Relaxed structures from a DFT study of Be on In's site at the intrinsic stacking fault on (111) in InAs (F-43m)

They can include metastable forms, forms that only their symmetry keeps from distorting, and reference structures, such as a clean host or a free molecule. Many lattices were held, and may come from another functional. Learned potentials proposed many of the starting structures, and made any amorphous part.

A periodic cell with the fault and no guest (14 As and 14 In atoms), relaxed in r2SCAN:
28
Lattice="4.3353 0 0 2.1676 3.7545 0 0 0 49.5696" pbc="T T T"
As 0 0 2.648
In 4.335 2.503 3.532
As 4.335 2.503 6.188
In 2.168 1.251 7.072
As 2.168 1.251 9.727
In 0 0 10.611
As 0 0 13.266
In 4.335 2.503 14.15
As 4.335 2.503 16.805
In 2.168 1.251 17.689
As 2.168 1.251 20.343
In 0 0 21.231
As 0 0 23.893
In 2.168 1.251 24.781
As 2.168 1.251 27.444
In 0 0 28.327
As 0 0 30.981
In 4.335 2.503 31.865
As 4.335 2.503 34.521
In 2.168 1.251 35.404
As 2.168 1.251 38.06
In 0 0 38.944
As 0 0 41.599
In 4.335 2.503 42.483
As 4.335 2.503 45.139
In 2.168 1.251 46.023
As 2.168 1.251 48.679
In 0 0 49.562

A periodic cell with the fault and a point defect at one site (96 As, 1 Be and 95 In atoms, charge -1), relaxed in r2SCAN:
192
Lattice="13.0058 -7.5089 0 0 15.0178 0 0 0 28.3332" pbc="T T T"
As 10.834 -3.753 2.646
As -0.001 -0.001 2.65
As 4.335 -0.001 2.649
As 2.167 3.754 2.649
As 6.505 3.756 2.647
As 2.167 11.259 2.646
As 6.505 -3.756 2.655
As 8.672 -0.002 2.654
As 10.835 3.753 2.655
As 0 7.511 2.655
As 4.335 7.511 2.654
As 8.668 7.507 2.655
In 13.002 -5.004 3.537
In 6.502 -1.251 3.544
In 10.841 -1.253 3.55
In 4.338 2.505 3.537
In 8.668 2.501 3.55
In 2.168 6.257 3.544
In 6.499 6.256 3.55
In 10.838 6.257 3.544
In 4.335 10.015 3.55
In 2.168 13.762 3.537
In 8.673 -5.008 3.55
In -0.001 10.015 3.55
As 13.003 -5.005 6.19
As 6.503 -1.252 6.198
As 10.847 -1.256 6.206
As 4.337 2.504 6.19
As 8.662 2.497 6.207
As 13.004 2.512 6.207
As 2.167 6.258 6.198
As 6.493 6.253 6.207
As 10.837 6.257 6.198
As 4.336 10.022 6.206
As 8.678 10.006 6.207
As 2.167 13.763 6.19
In 10.849 -6.263 7.107
In 4.334 -2.489 7.106
In 8.673 -2.504 7.088
In 6.491 1.246 7.106
In 2.168 1.251 7.07
In 10.838 1.251 7.093
In 0.011 4.998 7.106
In 4.324 4.999 7.106
In 8.669 5.005 7.089
In 2.168 8.763 7.088
In 6.503 8.76 7.093
In 0.001 12.528 7.106
As 8.671 -2.503 9.739
As 2.167 1.252 9.707
As 10.838 1.252 9.745
As 8.671 5.006 9.739
As 2.168 8.761 9.738
As 6.503 8.76 9.745
As 10.867 -6.27 9.76
As 4.333 -2.471 9.76
As 6.474 1.239 9.76
As 0.026 4.988 9.76
As 4.31 4.988 9.76
As 0.003 12.546 9.76
In 10.843 -3.756 10.627
In 6.495 -3.747 10.631
In 8.66 0.004 10.632
In 6.499 3.752 10.627
In 10.847 3.762 10.632
In 0.002 7.499 10.631
In 4.333 7.498 10.632
In 8.681 7.513 10.632
In 2.169 11.269 10.627
In 0.044 0.025 10.724
In 4.292 0.026 10.724
In 2.168 3.705 10.724
As 10.84 -3.755 13.283
As 6.464 -3.726 13.291
As 8.625 0.019 13.291
As 6.501 3.754 13.283
As 10.877 3.783 13.291
As 0.005 7.461 13.291
As 4.329 7.46 13.291
As 8.715 7.528 13.291
As 2.168 11.265 13.283
As 0.255 0.147 13.376
As 4.079 0.148 13.376
As 2.167 3.459 13.376
In 10.948 -6.275 14.139
In 4.294 -2.399 14.139
In 6.39 1.235 14.139
In 10.837 1.251 14.15
In 0.07 4.918 14.139
In 4.264 4.917 14.139
In 6.502 8.76 14.15
In 0.04 12.619 14.139
In 8.665 -2.501 14.151
Be 2.167 1.251 14.152
In 8.675 5.008 14.151
In 2.167 8.755 14.151
As 2.168 1.252 16.51
As 10.854 -6.263 16.809
As 4.334 -2.486 16.809
As 8.673 -2.504 16.818
As 6.488 1.246 16.81
As 10.838 1.252 16.816
As 0.014 4.996 16.809
As 4.323 4.996 16.809
As 8.67 5.005 16.818
As 2.168 8.763 16.818
As 6.503 8.76 16.816
As 0.003 12.531 16.809
In 0.078 0.045 17.625
In 4.258 0.046 17.624
In 2.169 3.665 17.624
In 10.849 -3.759 17.68
In 6.495 -3.747 17.685
In 8.66 0.004 17.685
In 6.495 3.75 17.681
In 10.848 3.762 17.685
In 0.003 7.498 17.686
In 4.334 7.497 17.685
In 8.683 7.514 17.685
In 2.169 11.275 17.68
As 6.499 -3.754 20.347
As 10.841 -3.756 20.345
As 0.019 0.011 20.302
As 4.316 0.011 20.302
As 8.668 0.003 20.346
As 2.168 3.733 20.302
As 6.5 3.753 20.346
As 10.842 3.756 20.346
As -0.001 7.505 20.347
As 4.336 7.505 20.347
As 8.674 7.512 20.346
As 2.168 11.267 20.345
In 8.672 -5.002 21.229
In 10.835 -1.254 21.229
In 2.168 -1.243 21.223
In 6.483 -1.239 21.204
In 0.008 2.499 21.223
In 4.328 2.499 21.223
In 8.671 2.507 21.229
In 2.168 6.234 21.204
In 6.507 6.255 21.229
In 10.859 6.269 21.204
In 0.004 10.011 21.229
In 4.332 10.01 21.229
As 8.67 -5.005 23.891
As 2.168 -1.251 23.886
As 10.837 -1.251 23.891
As 6.495 -1.247 23.872
As 0.001 2.502 23.886
As 4.335 2.502 23.886
As 8.671 2.504 23.891
As 2.167 6.249 23.872
As 6.505 6.257 23.891
As 10.846 6.262 23.872
As 0.001 10.01 23.891
As 4.335 10.01 23.891
In 10.84 -6.257 24.775
In 4.335 -2.502 24.775
In 8.663 -2.498 24.77
In 2.168 1.252 24.777
In 6.502 1.251 24.774
In 10.838 1.252 24.779
In 0.001 5.005 24.775
In 4.335 5.005 24.774
In 8.68 5.011 24.77
In 2.168 8.751 24.77
In 6.503 8.76 24.779
In 0.001 12.516 24.775
As 10.837 -6.258 27.435
As 4.336 -2.504 27.435
As 8.666 -2.501 27.431
As 2.167 1.251 27.437
As 6.504 1.251 27.435
As 10.838 1.251 27.439
As -0.001 5.007 27.435
As 4.335 5.007 27.435
As 8.674 5.008 27.432
As 2.168 8.755 27.431
As 6.503 8.76 27.439
As -0.001 12.514 27.435
In 6.503 -3.755 28.329
In 10.835 -3.753 28.321
In 0 0 28.326
In 4.336 0 28.325
In 8.671 0 28.329
In 2.168 3.755 28.325
In 6.506 3.756 28.322
In 10.838 3.754 28.33
In 0 7.509 28.329
In 4.336 7.509 28.329
In 8.671 7.509 28.33
In 2.168 11.259 28.321

A periodic cell with the fault and a point defect at one site (96 As, 1 Be and 95 In atoms, charge -1), relaxed in r2SCAN:
192
Lattice="13.0058 -7.5089 0 0 15.0178 0 0 0 28.3332" pbc="T T T"
In 6.509 -3.758 0.012
In 10.838 -3.755 0.006
In 0 0 0.003
In 4.336 0.001 0.006
In 8.671 0 -0.001
In 2.169 3.754 0.006
In 6.498 3.751 0.012
In 10.839 3.754 0.006
In 0 7.515 0.012
In 4.336 7.509 -0.001
In 8.671 7.509 0.006
In 2.168 11.263 0.006
As 6.517 -3.763 2.669
As 10.84 -3.754 2.661
As 0 0 2.655
As 4.335 -0.002 2.661
As 8.671 0 2.652
As 6.489 3.746 2.669
As 2.166 3.755 2.661
As 10.837 3.756 2.662
As 0 7.526 2.669
As 4.335 7.509 2.652
As 8.671 7.507 2.662
As 2.169 11.265 2.661
In 6.506 -1.254 3.548
In 10.84 -1.248 3.549
In 8.667 2.502 3.549
In 2.167 6.261 3.548
In 6.501 6.254 3.549
In 4.339 10.011 3.549
In 8.687 -5.015 3.578
In 2.165 -1.25 3.558
In 0 2.5 3.558
In 4.32 2.494 3.578
In 10.841 6.259 3.558
In 0 10.031 3.578
As 8.709 -5.028 6.236
As 6.508 -1.256 6.2
As 2.159 -1.246 6.206
As 10.839 -1.245 6.2
As 0 2.493 6.206
As 4.297 2.481 6.236
As 8.665 2.501 6.2
As 2.166 6.264 6.2
As 6.498 6.253 6.2
As 10.847 6.263 6.206
As 4.341 10.01 6.2
As 0 10.056 6.236
In 4.328 -2.498 7.08
In 8.676 -2.511 7.089
In 6.493 1.251 7.089
In 10.843 1.261 7.089
In 0 4.998 7.08
In 4.33 4.997 7.089
In 8.678 5.01 7.08
In 2.163 8.77 7.089
In 6.513 8.76 7.089
In 10.876 -6.279 7.186
In 2.13 1.23 7.186
In 0 12.559 7.186
As 4.333 -2.502 9.728
As 8.711 -2.53 9.74
As 6.459 1.23 9.74
As 10.842 1.301 9.741
As 0 5.003 9.728
As 4.295 4.979 9.74
As 8.672 5.007 9.729
As 6.547 8.739 9.74
As 2.164 8.809 9.74
As 11.093 -6.404 9.83
As 1.914 1.105 9.829
As 0 12.81 9.83
In 10.879 -3.858 10.59
In 6.508 -3.757 10.596
Be 0.003 0.002 10.604
In 4.225 0.016 10.59
In 8.671 0.001 10.604
In 2.127 3.651 10.591
In 6.497 3.751 10.596
In 10.908 3.843 10.59
In 0 7.515 10.596
In 4.336 7.509 10.604
In 8.781 7.525 10.59
In 2.098 11.351 10.59
As 0 0 12.965
As 6.501 -3.754 13.263
As 10.839 -3.771 13.26
As 4.321 0.007 13.26
As 8.67 0 13.27
As 2.166 3.739 13.26
As 6.504 3.755 13.263
As 10.851 3.763 13.26
As 0 7.507 13.263
As 4.335 7.509 13.27
As 8.685 7.516 13.26
As 2.154 11.272 13.26
In 10.915 -6.302 14.082
In 4.326 -2.498 14.131
In 8.677 -2.512 14.141
In 2.09 1.206 14.082
In 6.492 1.249 14.141
In 10.841 1.261 14.142
In -0.001 4.996 14.131
In 4.328 4.997 14.142
In 8.678 5.01 14.131
In 2.163 8.771 14.142
In 6.513 8.758 14.142
In -0.001 12.604 14.082
As 10.859 -6.269 16.768
As 4.337 -2.504 16.803
As 8.675 -2.506 16.811
As 2.149 1.24 16.768
As 6.499 1.249 16.811
As 10.839 1.256 16.811
As 0.001 5.007 16.803
As 4.332 5.003 16.811
As 8.67 5.005 16.803
As 2.168 8.765 16.811
As 6.508 8.758 16.811
As 0.001 12.537 16.768
In 6.504 -3.754 17.69
In 10.846 -3.771 17.673
In 0.001 0 17.705
In 4.319 0.003 17.673
In 8.671 0 17.691
In 2.162 3.738 17.673
In 6.504 3.755 17.69
In 10.85 3.768 17.673
In 0.001 7.509 17.69
In 4.336 7.509 17.691
In 8.689 7.512 17.673
In 2.158 11.277 17.673
As 10.84 -3.76 20.339
As 4.331 0.001 20.339
As 2.167 3.749 20.339
As 10.843 3.757 20.339
As 8.676 7.51 20.339
As 2.165 11.266 20.339
As 6.503 -3.755 20.351
As 0.001 -0.001 20.363
As 8.671 0 20.352
As 6.504 3.754 20.351
As 0.001 7.508 20.351
As 4.336 7.508 20.352
In 8.673 -5.007 21.233
In 2.171 -1.253 21.24
In 10.839 -1.258 21.233
In 6.499 -1.249 21.233
In 0.001 2.505 21.24
In 4.334 2.501 21.233
In 8.677 2.506 21.233
In 2.168 6.251 21.233
In 6.509 6.26 21.233
In 10.837 6.256 21.24
In 0.001 10.014 21.233
In 4.332 10.014 21.233
As 8.671 -5.007 23.893
As 2.171 -1.253 23.9
As 6.502 -1.252 23.894
As 10.839 -1.254 23.894
As 0.001 2.505 23.9
As 4.336 2.502 23.893
As 8.672 2.504 23.894
As 2.168 6.255 23.894
As 6.505 6.257 23.894
As 10.837 6.256 23.901
As 0.001 10.012 23.894
As 4.335 10.013 23.894
In 10.838 -6.257 24.787
In 4.338 -2.504 24.794
In 8.671 -2.503 24.784
In 2.169 1.251 24.787
In 6.504 1.252 24.784
In 10.839 1.251 24.784
In 0.001 5.008 24.794
In 4.337 5.005 24.784
In 8.67 5.005 24.794
In 2.168 8.759 24.784
In 6.503 8.761 24.784
In 0.001 12.514 24.788
As 10.838 -6.257 27.445
As 8.671 -2.504 27.442
As 2.168 1.251 27.444
As 6.502 1.251 27.442
As 10.839 1.252 27.442
As 4.335 5.005 27.442
As 2.167 8.761 27.442
As 6.504 8.76 27.442
As 0 12.514 27.445
As 4.339 -2.505 27.452
As 0 5.01 27.452
As 8.667 5.003 27.452

A periodic cell with the fault and a point defect at one site (96 As, 1 Be and 95 In atoms, charge -1), relaxed in r2SCAN:
192
Lattice="13.0058 -7.5089 0 0 15.0178 0 0 0 28.3332" pbc="T T T"
As 6.498 -3.751 2.637
As 10.838 -3.753 2.639
As 0 0 2.643
As 4.336 0 2.639
As 8.671 0 2.649
As 2.168 3.755 2.639
As 6.508 3.758 2.637
As 10.838 3.754 2.639
As 0 7.503 2.637
As 4.335 7.509 2.649
As 8.67 7.509 2.639
As 2.168 11.263 2.639
In 8.667 -5.003 3.526
In 2.169 -1.252 3.53
In 6.502 -1.251 3.537
In 10.839 -1.252 3.537
In 0 2.505 3.53
In 4.339 2.505 3.525
In 8.671 2.505 3.537
In 2.167 6.257 3.537
In 6.505 6.257 3.537
In 10.837 6.257 3.53
In 0 10.008 3.525
In 4.335 10.014 3.537
As 8.667 -5.004 6.184
As 2.169 -1.252 6.187
As 6.503 -1.254 6.196
As 10.841 -1.251 6.196
As 0 2.504 6.187
As 4.339 2.505 6.184
As 8.669 2.504 6.196
As 2.166 6.258 6.196
As 6.504 6.255 6.196
As 10.838 6.257 6.187
As 0 10.007 6.184
As 4.337 10.013 6.196
In 10.835 -6.255 7.072
In 4.333 -2.501 7.092
In 8.674 -2.504 7.087
In 6.502 1.25 7.087
In 2.172 1.253 7.072
In 10.838 1.254 7.087
In 0.001 5.003 7.092
In 4.334 5.005 7.087
In 8.674 5.008 7.092
In 2.169 8.763 7.087
In 6.506 8.759 7.087
In 0.001 12.511 7.072
As 10.838 -6.257 9.723
As 4.33 -2.5 9.747
As 8.677 -2.506 9.742
As 6.498 1.248 9.742
As 2.169 1.252 9.723
As 10.838 1.258 9.742
As 0 4.999 9.747
As 4.33 5.003 9.742
As 8.677 5.009 9.747
As 2.168 8.767 9.742
As 6.509 8.757 9.742
As 0 12.514 9.723
In 6.503 -3.754 10.632
In 0.001 0 10.612
In 8.671 0 10.635
In 6.505 3.755 10.632
In 0.001 7.508 10.632
In 4.336 7.509 10.635
In 10.841 -3.767 10.651
In 4.324 0.005 10.651
In 2.167 3.742 10.651
In 10.849 3.762 10.651
In 8.683 7.514 10.651
In 2.158 11.271 10.651
As 6.501 -3.754 13.29
As 10.841 -3.788 13.312
As 0 -0.001 13.256
As 4.306 0.013 13.312
As 8.671 -0.001 13.295
As 2.165 3.721 13.312
As 6.505 3.755 13.29
As 10.865 3.772 13.312
As 0 7.506 13.29
As 4.335 7.508 13.295
As 8.7 7.522 13.312
As 2.141 11.281 13.312
In 4.329 -2.501 14.181
In 8.678 -2.512 14.181
In 6.492 1.248 14.181
In 10.84 1.261 14.181
In 0 4.999 14.181
In 4.327 4.998 14.181
In 8.676 5.008 14.181
In 2.165 8.77 14.181
In 6.513 8.756 14.181
In 10.883 -6.284 14.276
In 2.123 1.225 14.276
In 0 12.566 14.276
As 4.33 -2.5 16.838
As 8.707 -2.532 16.841
As 6.461 1.234 16.841
As 10.846 1.296 16.841
As 0 4.998 16.838
As 4.3 4.977 16.841
As 8.677 5.009 16.838
As 6.546 8.743 16.841
As 2.162 8.805 16.84
As 11.095 -6.406 16.929
As 1.913 1.104 16.929
As 0.001 12.81 16.929
In 10.873 -3.861 17.684
In 6.505 -3.755 17.697
Be 0.003 0 17.705
In 4.227 0.023 17.684
In 8.672 0 17.695
In 2.134 3.648 17.684
In 6.502 3.753 17.697
In 10.914 3.837 17.684
In 0.001 7.51 17.697
In 4.337 7.509 17.694
In 8.781 7.532 17.684
In 2.093 11.346 17.684
As 0 0 20.041
As 10.847 -3.766 20.346
As 4.321 -0.002 20.346
As 2.159 3.743 20.346
As 10.844 3.767 20.346
As 8.685 7.506 20.346
As 2.162 11.276 20.346
As 6.506 -3.756 20.357
As 8.671 -0.001 20.352
As 6.501 3.753 20.357
As 0 7.511 20.357
As 4.335 7.509 20.352
In 8.68 -5.011 21.227
In 10.84 -1.264 21.221
In 2.09 -1.207 21.154
In 6.492 -1.247 21.222
In 0.001 2.413 21.154
In 4.328 2.498 21.227
In 8.681 2.51 21.221
In 2.167 6.245 21.221
In 6.515 6.262 21.221
In 10.916 6.302 21.154
In 0.001 10.021 21.227
In 4.326 10.019 21.221
As 2.148 -1.24 23.834
As 0 2.481 23.834
As 10.858 6.268 23.834
As 8.673 -5.007 23.891
As 10.837 -1.256 23.884
As 6.5 -1.248 23.885
As 4.333 2.502 23.891
As 8.675 2.504 23.884
As 2.169 6.253 23.884
As 6.506 6.261 23.884
As 0 10.014 23.891
As 4.331 10.013 23.884
In 4.314 -2.491 24.74
In 0 4.981 24.74
In 8.692 5.018 24.74
In 10.848 -6.263 24.76
In 8.667 -2.504 24.77
In 2.159 1.246 24.76
In 10.841 1.249 24.77
In 6.505 1.255 24.77
In 4.339 5.005 24.77
In 2.166 8.758 24.77
In 6.502 8.764 24.77
In 0 12.525 24.76
As 10.84 -6.258 27.424
As 4.326 -2.498 27.408
As 8.668 -2.502 27.432
As 10.839 1.249 27.431
As 2.166 1.251 27.424
As 6.505 1.253 27.432
As 0 4.996 27.408
As 4.338 5.007 27.432
As 8.679 5.011 27.409
As 2.168 8.758 27.432
As 6.501 8.762 27.431
As 0 12.517 27.424
In 10.839 -3.755 28.312
In 6.493 -3.748 28.308
In 0 0 28.317
In 4.334 0.001 28.311
In 8.671 0 28.322
In 2.168 3.754 28.312
In 6.513 3.76 28.308
In 10.839 3.756 28.312
In 0 7.498 28.308
In 4.336 7.509 28.322
In 8.672 7.509 28.312
In 2.167 11.265 28.312

A periodic cell with the fault and a point defect at one site (96 As, 1 Be and 95 In atoms, charge -1), relaxed in r2SCAN:
192
Lattice="13.0058 -7.5089 0 0 15.0178 0 0 0 28.3332" pbc="T T T"
As 6.5 -3.753 2.629
As 10.841 -3.756 2.635
As 0.019 0.01 2.58
As 4.317 0.011 2.579
As 8.669 0.003 2.63
As 2.168 3.733 2.579
As 6.501 3.753 2.634
As 10.842 3.755 2.63
As 0 7.505 2.629
As 4.337 7.506 2.63
As 8.673 7.512 2.63
As 2.168 11.266 2.635
In 8.67 -5.002 3.514
In 10.836 -1.252 3.515
In 2.168 -1.241 3.504
In 6.483 -1.239 3.486
In 0.01 2.498 3.504
In 4.327 2.498 3.503
In 8.672 2.507 3.514
In 2.168 6.233 3.486
In 6.507 6.256 3.514
In 10.859 6.27 3.487
In 0.003 10.01 3.514
In 4.334 10.01 3.515
As 8.669 -5.005 6.176
As 10.837 -1.25 6.176
As 2.168 -1.249 6.168
As 6.496 -1.247 6.155
As 0.002 2.502 6.168
As 4.334 2.502 6.167
As 8.672 2.504 6.176
As 2.168 6.249 6.155
As 6.505 6.259 6.176
As 10.846 6.262 6.155
As 0 10.011 6.176
As 4.336 10.011 6.176
In 10.841 -6.257 7.057
In 4.335 -2.5 7.057
In 8.663 -2.498 7.053
In 2.169 1.252 7.06
In 6.502 1.251 7.056
In 10.839 1.252 7.066
In 0.002 5.004 7.057
In 4.335 5.005 7.057
In 8.679 5.011 7.053
In 2.168 8.752 7.053
In 6.503 8.761 7.066
In 0.002 12.517 7.057
As 10.838 -6.258 9.717
As 4.336 -2.502 9.717
As 8.668 -2.501 9.714
As 2.168 1.252 9.719
As 6.504 1.251 9.716
As 10.839 1.252 9.725
As 0.001 5.007 9.717
As 4.335 5.007 9.717
As 8.674 5.008 9.714
As 2.168 8.758 9.714
As 6.503 8.761 9.725
As 0 12.516 9.717
In 6.504 -3.752 10.617
In 10.838 -3.753 10.609
In 0.001 0.001 10.614
In 4.336 0.001 10.614
In 8.67 0 10.617
In 2.168 3.755 10.614
In 6.505 3.756 10.609
In 10.838 3.757 10.617
In 0.002 7.509 10.617
In 4.334 7.509 10.617
In 8.672 7.509 10.617
In 2.168 11.263 10.609
As 6.505 -3.752 13.282
As 10.84 -3.755 13.275
As 0 0 13.279
As 4.336 0 13.278
As 8.67 -0.003 13.282
As 2.168 3.755 13.278
As 6.502 3.754 13.274
As 10.836 3.757 13.282
As 0.003 7.51 13.282
As 4.332 7.51 13.282
As 8.672 7.506 13.282
As 2.168 11.265 13.275
In 10.838 -6.257 14.177
In 4.334 -2.503 14.177
In 8.676 -2.506 14.184
In 2.168 1.251 14.173
In 6.502 1.252 14.177
In 10.838 1.251 14.172
In 0 5.004 14.177
In 4.336 5.005 14.177
In 8.665 5.003 14.184
In 2.167 8.767 14.184
In 6.503 8.76 14.172
In 0.001 12.514 14.177
As 4.337 -2.501 16.839
As 8.686 -2.512 16.848
As 6.502 1.249 16.839
As 2.168 1.251 16.833
As 10.839 1.251 16.833
As 0.003 5.006 16.839
As 4.333 5.006 16.839
As 8.656 4.997 16.848
As 2.168 8.777 16.848
As 6.503 8.761 16.833
As 10.84 8.758 16.839
As -0.001 12.517 16.839
In 6.507 -3.755 17.728
In 0.004 0.002 17.736
In 4.333 0.002 17.735
In 8.673 -0.003 17.726
In 2.169 3.751 17.735
In 10.835 3.754 17.726
In 0.002 7.512 17.728
In 4.334 7.512 17.726
In 8.669 7.506 17.726
In 10.856 -3.764 17.754
In 6.487 3.745 17.754
In 2.169 11.283 17.754
As 6.508 -3.756 20.378
As 10.877 -3.777 20.412
As 0.008 0.004 20.384
As 4.327 0.004 20.383
As 8.674 -0.005 20.377
As 2.168 3.744 20.383
As 6.465 3.732 20.412
As 10.833 3.753 20.377
As 0.002 7.513 20.378
As 4.334 7.513 20.377
As 8.667 7.505 20.377
As 2.168 11.307 20.412
In 8.681 -5.005 21.264
In 10.842 -1.261 21.265
In 6.496 -1.247 21.261
In 8.662 2.503 21.264
In 2.168 6.247 21.261
In 6.499 6.248 21.264
In 10.845 6.261 21.261
In 0.006 10.02 21.264
In 4.33 10.019 21.265
In 2.168 -1.208 21.363
In 0.038 2.481 21.363
In 4.298 2.481 21.362
As 8.713 -5.025 23.917
As 10.875 -1.278 23.917
As 6.497 -1.249 23.911
As 8.629 2.484 23.917
As 6.466 6.23 23.917
As 2.168 6.25 23.911
As 10.844 6.26 23.911
As 0.005 10.057 23.917
As 4.331 10.056 23.917
As 2.168 -0.961 24.008
As 0.254 2.356 24.009
As 4.084 2.356 24.008
In 10.947 -6.236 24.763
In 8.673 -2.505 24.771
In 4.263 -2.421 24.763
Be 2.171 1.251 24.777
In 6.395 1.273 24.763
In 10.839 1.252 24.774
In 0.035 4.901 24.763
In 4.3 4.9 24.763
In 8.669 5.004 24.772
In 2.168 8.762 24.771
In 6.504 8.759 24.774
In 0.074 12.598 24.763
As 2.167 1.25 27.117
As 10.852 -6.261 27.426
As 4.331 -2.49 27.425
As 8.674 -2.505 27.432
As 6.49 1.248 27.425
As 10.839 1.251 27.432
As 0.01 4.995 27.425
As 4.326 4.995 27.425
As 8.668 5.004 27.432
As 2.168 8.763 27.432
As 6.503 8.76 27.432
As 0.004 12.527 27.426
In 0.078 0.044 28.234
In 4.258 0.045 28.233
In 2.169 3.664 28.233
In 10.847 -3.76 28.304
In 6.495 -3.747 28.299
In 8.66 0.003 28.301
In 6.495 3.749 28.303
In 10.847 3.762 28.301
In 0.003 7.497 28.299
In 4.334 7.497 28.301
In 8.682 7.512 28.301
In 2.168 11.272 28.304

A periodic cell with the fault and a point defect at one site (96 As, 1 Be and 95 In atoms, charge -1), relaxed in r2SCAN:
192
Lattice="13.0058 -7.5089 0 0 15.0178 0 0 0 28.3332" pbc="T T T"
As -0.001 0 2.325
As 6.506 -3.756 2.638
As 10.848 -3.764 2.631
As 4.322 -0.003 2.632
As 8.67 0 2.638
As 2.158 3.745 2.632
As 6.5 3.753 2.638
As 10.842 3.768 2.631
As 0 7.512 2.638
As 4.335 7.509 2.638
As 8.684 7.506 2.631
As 2.164 11.277 2.631
In 2.09 -1.206 3.44
In 0 2.414 3.44
In 10.915 6.302 3.44
In 8.679 -5.01 3.51
In 10.841 -1.262 3.506
In 6.492 -1.248 3.507
In 4.327 2.499 3.51
In 8.679 2.511 3.507
In 2.165 6.247 3.507
In 6.514 6.262 3.507
In 0 10.022 3.509
In 4.327 10.02 3.506
As 2.149 -1.24 6.119
As 0 2.481 6.119
As 10.857 6.268 6.12
As 8.673 -5.007 6.173
As 10.837 -1.255 6.169
As 6.5 -1.249 6.17
As 4.333 2.502 6.173
As 8.674 2.504 6.17
As 2.168 6.254 6.17
As 6.506 6.26 6.17
As 0 10.015 6.173
As 4.332 10.013 6.169
In 10.848 -6.262 7.044
In 4.315 -2.491 7.026
In 2.159 1.247 7.044
In 0 4.982 7.026
In 8.692 5.019 7.027
In 0 12.526 7.044
In 8.668 -2.504 7.053
In 6.503 1.255 7.054
In 10.841 1.25 7.053
In 4.338 5.005 7.053
In 2.165 8.759 7.053
In 6.503 8.764 7.053
As 10.84 -6.258 9.707
As 4.329 -2.499 9.694
As 8.67 -2.502 9.714
As 2.166 1.251 9.707
As 6.504 1.252 9.714
As 10.838 1.251 9.714
As 0 4.998 9.694
As 4.336 5.007 9.714
As 8.678 5.01 9.694
As 2.168 8.76 9.714
As 6.502 8.761 9.714
As 0 12.517 9.707
In 10.84 -3.756 10.601
In 6.496 -3.75 10.596
In 0 0 10.604
In 4.333 0 10.601
In 8.671 0 10.607
In 2.166 3.753 10.601
In 6.51 3.759 10.596
In 10.839 3.757 10.601
In 0 7.501 10.596
In 4.336 7.509 10.607
In 8.673 7.509 10.601
In 2.168 11.266 10.601
As 6.501 -3.753 13.265
As 10.84 -3.754 13.269
As 0 0 13.271
As 4.335 -0.001 13.269
As 8.671 0 13.273
As 2.166 3.755 13.269
As 6.505 3.756 13.266
As 10.837 3.756 13.269
As 0 7.507 13.266
As 4.335 7.509 13.273
As 8.671 7.507 13.269
As 2.169 11.265 13.269
In 10.837 -6.257 14.163
In 4.336 -2.503 14.17
In 8.669 -2.505 14.162
In 2.168 1.252 14.163
In 6.501 1.253 14.162
In 10.84 1.252 14.163
In 0 5.007 14.17
In 4.335 5.004 14.162
In 8.669 5.006 14.17
In 2.165 8.761 14.163
In 6.504 8.762 14.162
In 0 12.514 14.164
As 10.838 -6.256 16.828
As 4.339 -2.504 16.836
As 8.671 -2.504 16.827
As 2.168 1.252 16.828
As 6.502 1.253 16.827
As 10.84 1.253 16.828
As 0 5.011 16.836
As 4.335 5.005 16.827
As 8.667 5.005 16.836
As 2.167 8.762 16.827
As 6.505 8.761 16.827
As 0 12.515 16.828
In 6.509 -3.757 17.73
In 10.838 -3.754 17.723
In 0 0.001 17.719
In 4.336 0.001 17.723
In 8.671 0.001 17.716
In 2.169 3.755 17.723
In 6.498 3.752 17.73
In 10.839 3.755 17.723
In 0.001 7.516 17.73
In 4.336 7.51 17.716
In 8.671 7.51 17.723
In 2.168 11.264 17.723
As 6.517 -3.762 20.386
As 10.84 -3.753 20.377
As 0 0.001 20.371
As 4.334 -0.002 20.377
As 8.67 0.001 20.369
As 6.488 3.747 20.386
As 2.165 3.755 20.377
As 10.837 3.757 20.377
As 0 7.526 20.386
As 4.335 7.51 20.369
As 8.671 7.508 20.377
As 2.169 11.266 20.377
In 8.687 -5.015 21.293
In 6.505 -1.254 21.265
In 2.165 -1.249 21.274
In 10.839 -1.248 21.265
In 0 2.501 21.274
In 4.319 2.494 21.293
In 8.667 2.503 21.265
In 2.166 6.261 21.265
In 6.501 6.256 21.265
In 10.841 6.26 21.274
In 0 10.032 21.293
In 4.339 10.012 21.265
As 6.506 -1.254 23.916
As 2.159 -1.246 23.922
As 10.839 -1.246 23.916
As -0.001 2.494 23.922
As 8.665 2.503 23.916
As 2.166 6.263 23.916
As 6.499 6.254 23.916
As 10.846 6.263 23.923
As 4.34 10.011 23.916
As 8.708 -5.027 23.952
As 4.297 2.482 23.951
As -0.001 10.057 23.952
In 4.328 -2.498 24.8
In 8.674 -2.511 24.804
In 6.493 1.253 24.804
In 10.843 1.26 24.804
In 0 4.998 24.8
In 4.331 4.998 24.804
In 8.678 5.011 24.8
In 2.162 8.769 24.804
In 6.512 8.762 24.804
In 10.875 -6.278 24.902
In 2.13 1.231 24.901
In 0 12.559 24.902
As 11.092 -6.404 27.549
As 4.329 -2.499 27.45
As 8.707 -2.529 27.456
As 1.915 1.106 27.547
As 6.461 1.233 27.456
As 10.843 1.298 27.456
As -0.001 5 27.45
As 4.297 4.98 27.456
As 8.675 5.009 27.45
As 6.545 8.742 27.456
As 2.163 8.807 27.456
As 0 12.808 27.548
In 10.873 -3.859 28.302
In 6.505 -3.755 28.31
Be 0.004 0.001 28.318
In 4.227 0.022 28.303
In 8.671 0.001 28.313
In 2.132 3.65 28.303
In 6.499 3.754 28.31
In 10.911 3.839 28.303
In 0 7.513 28.31
In 4.335 7.51 28.313
In 8.779 7.532 28.302
In 2.094 11.347 28.302
